Relaxed crystal structures

Mn2Fe4Ga2C (P4/mmm), relaxed in r2SCAN:
{"group": "P4/mmm", "cell": {"a": 4.016, "c": 6.741}, "sites": [["Mn", "2e", 0, 0.5, 0.5], ["Fe", "2f", 0, 0.5, 0], ["Fe", "2g", 0, 0, 0.2147], ["Ga", "2h", 0.5, 0.5, 0.2347], ["C", "1b", 0, 0, 0.5]]}

Gd2Mn2Si2C (C2/m), relaxed in r2SCAN:
{"group": "C2/m", "cell": {"a": 10.911, "b": 3.93, "c": 7.021, "beta": 128.52}, "sites": [["Gd", "4i", 0.5672, 0, 0.2914], ["Mn", "4i", 0.2023, 0, 0.0858], ["Si", "4i", 0.1415, 0, 0.6828], ["C", "2a", 0, 0, 0]]}

Th2Mn2C3 (C2/m), relaxed in r2SCAN:
{"group": "C2/m", "cell": {"a": 10.645, "b": 3.493, "c": 5.772, "beta": 104.14}, "sites": [["Th", "4i", 0.3943, 0, 0.6819], ["Mn", "4i", 0.1603, 0, 0.8952], ["C", "2a", 0, 0, 0], ["C", "4i", 0.2808, 0, 0.2339]]}
